Relaxed surfaces of IrRh5Se8 (P2)

Miller indices refer to the conventional cell with roughly a = 10.9 Å, b = 11.4 Å, c = 6.6 Å, beta = 107.8°. A slab's termination, or an adsorbate's site, needn't be the most stable one. Unless it was free, the lattice is the bulk crystal's, which may come from another functional.

A (100) slab (3 Ir, 15 Rh and 24 Se atoms), relaxed in RPBE with the first 18 atoms held:
42
Lattice="6.6578 0 0 0 11.6111 0 0 0 22.721" pbc="T T F"
Se 3.146 11.607 9.617
Se 0.504 5.807 9.953
Rh 4.816 1.699 10.129
Se 3.781 3.971 10.073
Se 3.776 7.655 10.083
Ir 4.815 9.905 10.117
Se 0.438 2.404 10.228
Se 0.441 9.21 10.23
Rh 0.719 0 10.277
Rh 0.835 5.804 12.442
Se 1.125 3.401 12.489
Se 1.121 8.205 12.498
Rh 3.405 4.102 12.589
Rh 3.4 7.501 12.596
Se 4.439 9.781 12.645
Se 4.44 1.827 12.653
Se 1.058 -0.001 12.77
Se 5.073 5.803 13.108
Se 2.754 2.412 6.99
Se 2.771 9.158 6.956
Rh 2.772 11.595 7.279
Se 6.037 3.82 7.397
Se 2.761 5.803 7.449
Se 6.048 7.811 7.358
Rh 4.94 1.426 7.488
Ir 4.946 10.143 7.482
Se 0.249 11.59 7.782
Rh 1.618 3.888 8.686
Rh 1.618 7.712 8.682
Rh 4.917 5.811 8.772
Ir 3.291 0.002 13.938
Rh 6.605 1.912 14.031
Rh 6.604 9.698 14.033
Se 1.339 5.803 14.93
Rh 3.3 4.348 15.227
Rh 3.299 7.259 15.229
Se 5.449 0 15.272
Se 2.184 1.933 15.32
Se 2.184 9.676 15.321
Rh 5.474 5.805 15.426
Se 5.482 3.375 15.74
Se 5.481 8.235 15.739

A (100) slab (3 Ir, 15 Rh and 24 Se atoms), relaxed in RPBE with the first 21 atoms held:
42
Lattice="6.6578 0 0 0 11.6111 0 0 0 22.721" pbc="T T F"
Se 2.754 2.412 5.74
Se 2.771 9.158 5.706
Rh 2.772 11.595 6.029
Se 6.037 3.82 6.147
Se 6.048 7.811 6.108
Rh 4.94 1.426 6.238
Se 2.761 5.803 6.199
Ir 4.946 10.143 6.232
Se 0.249 11.59 6.532
Rh 1.618 3.888 7.436
Rh 1.618 7.712 7.432
Rh 4.917 5.811 7.522
Se 3.146 11.607 8.367
Se 0.504 5.807 8.703
Se 3.781 3.971 8.823
Se 3.776 7.655 8.833
Rh 4.816 1.699 8.879
Ir 4.815 9.905 8.867
Rh 0.719 0 9.027
Se 0.438 2.404 8.978
Se 0.441 9.21 8.98
Se 1.113 3.398 11.238
Rh 3.404 4.124 11.242
Rh 0.808 5.803 11.175
Se 1.107 8.205 11.249
Rh 3.396 7.478 11.25
Se 4.475 1.842 11.385
Se 4.469 9.761 11.371
Se 1.025 0 11.548
Se 5.069 5.803 11.686
Ir 3.294 0 12.67
Rh 6.603 1.914 12.782
Rh 6.6 9.695 12.781
Se 1.322 5.801 13.652
Rh 3.283 4.35 13.901
Rh 3.281 7.254 13.904
Se 5.44 -0.001 14.017
Se 2.196 1.934 14.042
Rh 5.454 5.804 14.037
Se 2.193 9.675 14.043
Se 5.464 3.401 14.44
Se 5.461 8.209 14.438

A (100) slab (3 Ir, 15 Rh and 24 Se atoms), relaxed in RPBE with the first 21 atoms held:
42
Lattice="6.6578 0 0 0 11.6111 0 0 0 22.721" pbc="T T F"
Se 5.482 3.375 5.731
Se 5.481 8.235 5.732
Rh 5.474 5.805 6.045
Se 5.449 0 6.199
Se 2.184 1.933 6.151
Rh 3.3 4.348 6.244
Rh 3.299 7.259 6.242
Se 2.184 9.676 6.15
Se 1.339 5.803 6.541
Rh 6.605 1.912 7.44
Rh 6.604 9.698 7.438
Ir 3.291 0.002 7.533
Se 5.073 5.803 8.363
Se 1.058 -0.001 8.701
Se 4.44 1.827 8.818
Se 4.439 9.781 8.826
Rh 3.405 4.102 8.882
Rh 3.4 7.501 8.875
Se 1.125 3.401 8.982
Rh 0.835 5.804 9.029
Se 1.121 8.205 8.973
Rh 4.811 1.674 11.243
Se 0.447 2.402 11.237
Se 0.454 9.206 11.233
Rh 0.746 11.608 11.174
Ir 4.817 9.942 11.253
Se 3.742 3.953 11.388
Se 3.739 7.673 11.377
Se 0.52 5.806 11.556
Se 3.135 0.008 11.681
Rh 4.903 5.81 12.688
Rh 1.611 3.885 12.786
Rh 1.612 7.717 12.79
Se 0.253 11.595 13.655
Rh 4.942 1.422 13.906
Ir 4.947 10.161 13.909
Se 6.016 3.82 14.049
Se 2.757 5.803 14.022
Se 6.026 7.819 14.081
Rh 2.772 11.599 14.053
Se 2.761 2.391 14.433
Se 2.776 9.187 14.461

A (100) slab with H added as an adsorbate (1 H, 3 Ir, 15 Rh and 24 Se atoms), relaxed in RPBE with the first 21 atoms held:
43
Lattice="6.6578 0 0 0 11.6111 0 0 0 22.721" pbc="T T F"
Se 2.754 2.412 5.74
Se 2.771 9.158 5.706
Rh 2.772 11.595 6.029
Se 6.037 3.82 6.147
Se 6.048 7.811 6.108
Rh 4.94 1.426 6.238
Se 2.761 5.803 6.199
Ir 4.946 10.143 6.232
Se 0.249 11.59 6.532
Rh 1.618 3.888 7.436
Rh 1.618 7.712 7.432
Rh 4.917 5.811 7.522
Se 3.146 11.607 8.367
Se 0.504 5.807 8.703
Se 3.781 3.971 8.823
Se 3.776 7.655 8.833
Rh 4.816 1.699 8.879
Ir 4.815 9.905 8.867
Rh 0.719 0 9.027
Se 0.438 2.404 8.978
Se 0.441 9.21 8.98
Se 1.11 3.398 11.238
Rh 0.803 5.804 11.162
Se 1.104 8.208 11.249
Rh 3.4 4.114 11.265
Rh 3.394 7.493 11.274
Se 4.472 1.843 11.377
Se 4.467 9.764 11.363
Se 1.026 0.001 11.528
Se 5.067 5.805 11.692
Ir 3.289 0.002 12.652
Rh 6.601 1.909 12.769
Rh 6.598 9.704 12.768
Se 1.347 5.804 13.638
Se 5.43 0.001 14.01
Se 2.173 1.885 14.046
Rh 3.225 4.119 13.962
Rh 5.5 5.806 14.026
Rh 3.222 7.491 13.965
Se 2.17 9.726 14.046
Se 5.474 3.368 14.457
Se 5.471 8.244 14.456
H 3.8 5.805 14.552

A (100) slab with H added as an adsorbate (1 H, 3 Ir, 15 Rh and 24 Se atoms), relaxed in RPBE with the first 21 atoms held:
43
Lattice="6.6578 0 0 0 11.6111 0 0 0 22.721" pbc="T T F"
Se 5.482 3.375 5.731
Se 5.481 8.235 5.732
Rh 5.474 5.805 6.045
Se 5.449 0 6.199
Se 2.184 1.933 6.151
Rh 3.3 4.348 6.244
Rh 3.299 7.259 6.242
Se 2.184 9.676 6.15
Se 1.339 5.803 6.541
Rh 6.605 1.912 7.44
Rh 6.604 9.698 7.438
Ir 3.291 0.002 7.533
Se 5.073 5.803 8.363
Se 1.058 -0.001 8.701
Se 4.44 1.827 8.818
Se 4.439 9.781 8.826
Rh 3.405 4.102 8.882
Rh 3.4 7.501 8.875
Se 1.125 3.401 8.982
Rh 0.835 5.804 9.029
Se 1.121 8.205 8.973
Se 0.447 2.404 11.237
Se 0.457 9.204 11.232
Rh 0.745 11.607 11.167
Rh 4.812 1.689 11.267
Ir 4.821 9.933 11.272
Se 3.74 3.954 11.379
Se 3.743 7.673 11.365
Se 0.523 5.807 11.532
Se 3.139 0.006 11.689
Rh 4.912 5.809 12.673
Rh 1.608 3.892 12.773
Rh 1.618 7.708 12.773
Se 0.216 11.604 13.644
Rh 4.993 1.667 13.963
Se 2.767 5.805 14.018
Ir 4.99 9.937 13.97
Rh 2.723 11.603 14.04
Se 6.033 3.892 14.054
Se 6.055 7.742 14.086
Se 2.739 2.427 14.448
Se 2.747 9.159 14.477
H 4.437 11.557 14.622

A (100) slab with S added as an adsorbate (3 Ir, 15 Rh, 1 S and 24 Se atoms), relaxed in RPBE with the first 21 atoms held:
43
Lattice="6.6578 0 0 0 11.6111 0 0 0 22.721" pbc="T T F"
Se 5.482 3.375 5.731
Se 5.481 8.235 5.732
Rh 5.474 5.805 6.045
Se 5.449 0 6.199
Se 2.184 1.933 6.151
Rh 3.3 4.348 6.244
Rh 3.299 7.259 6.242
Se 2.184 9.676 6.15
Se 1.339 5.803 6.541
Rh 6.605 1.912 7.44
Rh 6.604 9.698 7.438
Ir 3.291 0.002 7.533
Se 5.073 5.803 8.363
Se 1.058 -0.001 8.701
Se 4.44 1.827 8.818
Se 4.439 9.781 8.826
Rh 3.405 4.102 8.882
Rh 3.4 7.501 8.875
Se 1.125 3.401 8.982
Rh 0.835 5.804 9.029
Se 1.121 8.205 8.973
Se 0.474 2.406 11.233
Se 0.477 9.198 11.235
Rh 4.839 1.712 11.282
Se 3.721 7.676 11.347
Ir 4.84 9.921 11.294
Rh 0.827 11.604 11.26
Se 3.721 3.951 11.362
Se 0.469 5.803 11.508
Se 3.215 0.016 11.631
Rh 1.58 3.922 12.743
Rh 4.855 5.809 12.665
Rh 1.586 7.672 12.746
Se 0.051 11.6 13.664
Rh 2.541 11.601 13.935
Se 5.998 3.927 14.021
Se 2.732 5.8 14.019
Se 6.027 7.697 14.046
Ir 4.928 9.829 14.034
Rh 4.932 1.755 14.05
Se 2.62 2.464 14.433
Se 2.624 9.116 14.447
S 4.278 11.583 15.433

A (100) slab with S added as an adsorbate (3 Ir, 15 Rh, 1 S and 24 Se atoms), relaxed in RPBE with the first 21 atoms held:
43
Lattice="6.6578 0 0 0 11.6111 0 0 0 22.721" pbc="T T F"
Se 2.754 2.412 5.74
Se 2.771 9.158 5.706
Rh 2.772 11.595 6.029
Se 6.037 3.82 6.147
Se 6.048 7.811 6.108
Rh 4.94 1.426 6.238
Se 2.761 5.803 6.199
Ir 4.946 10.143 6.232
Se 0.249 11.59 6.532
Rh 1.618 3.888 7.436
Rh 1.618 7.712 7.432
Rh 4.917 5.811 7.522
Se 3.146 11.607 8.367
Se 0.504 5.807 8.703
Se 3.781 3.971 8.823
Se 3.776 7.655 8.833
Rh 4.816 1.699 8.879
Ir 4.815 9.905 8.867
Rh 0.719 0 9.027
Se 0.438 2.404 8.978
Se 0.441 9.21 8.98
Se 1.084 3.396 11.233
Se 1.079 8.212 11.244
Rh 3.371 4.102 11.279
Rh 0.72 5.804 11.259
Rh 3.366 7.506 11.287
Se 4.493 1.853 11.363
Se 4.489 9.755 11.352
Se 1.08 0.002 11.506
Se 4.991 5.805 11.629
Ir 3.354 0.003 12.648
Rh 6.635 1.879 12.739
Rh 6.632 9.735 12.739
Se 1.519 5.805 13.655
Rh 5.68 5.806 13.921
Se 5.474 0.002 14.019
Se 2.215 1.859 14.019
Rh 3.297 4.044 14.039
Rh 3.295 7.568 14.041
Se 2.214 9.753 14.018
Se 5.602 3.326 14.436
Se 5.6 8.288 14.434
S 3.968 5.805 15.429

A (100) slab (3 Ir, 15 Rh and 24 Se atoms), relaxed in RPBE with the first 21 atoms held:
42
Lattice="6.6578 0 0 0 11.6111 0 0 0 22.721" pbc="T T F"
Se 5.482 3.375 5.731
Se 5.481 8.235 5.732
Rh 5.474 5.805 6.045
Se 5.449 0 6.199
Se 2.184 1.933 6.151
Rh 3.3 4.348 6.244
Rh 3.299 7.259 6.242
Se 2.184 9.676 6.15
Se 1.339 5.803 6.541
Rh 6.605 1.912 7.44
Rh 6.604 9.698 7.438
Ir 3.291 0.002 7.533
Se 5.073 5.803 8.363
Se 1.058 -0.001 8.701
Se 4.44 1.827 8.818
Se 4.439 9.781 8.826
Rh 3.405 4.102 8.882
Rh 3.4 7.501 8.875
Se 1.125 3.401 8.982
Rh 0.835 5.804 9.029
Se 1.121 8.205 8.973
Se 0.461 2.415 11.25
Se 0.475 9.195 11.244
Rh 4.832 1.734 11.26
Ir 4.842 9.882 11.264
Rh 0.784 11.609 11.256
Se 3.728 3.966 11.368
Se 3.73 7.657 11.352
Se 0.496 5.811 11.512
Se 3.213 0.008 11.629
Rh 4.907 5.815 12.659
Rh 1.574 3.936 12.771
Rh 1.59 7.672 12.772
Se 6.559 11.599 13.687
Rh 2.414 11.609 13.817
Rh 4.926 1.783 13.949
Ir 4.93 9.814 13.93
Se 2.754 5.808 14.029
Se 6.008 3.946 14.083
Se 6.029 7.693 14.123
Se 2.665 2.365 14.361
Se 2.68 9.232 14.424
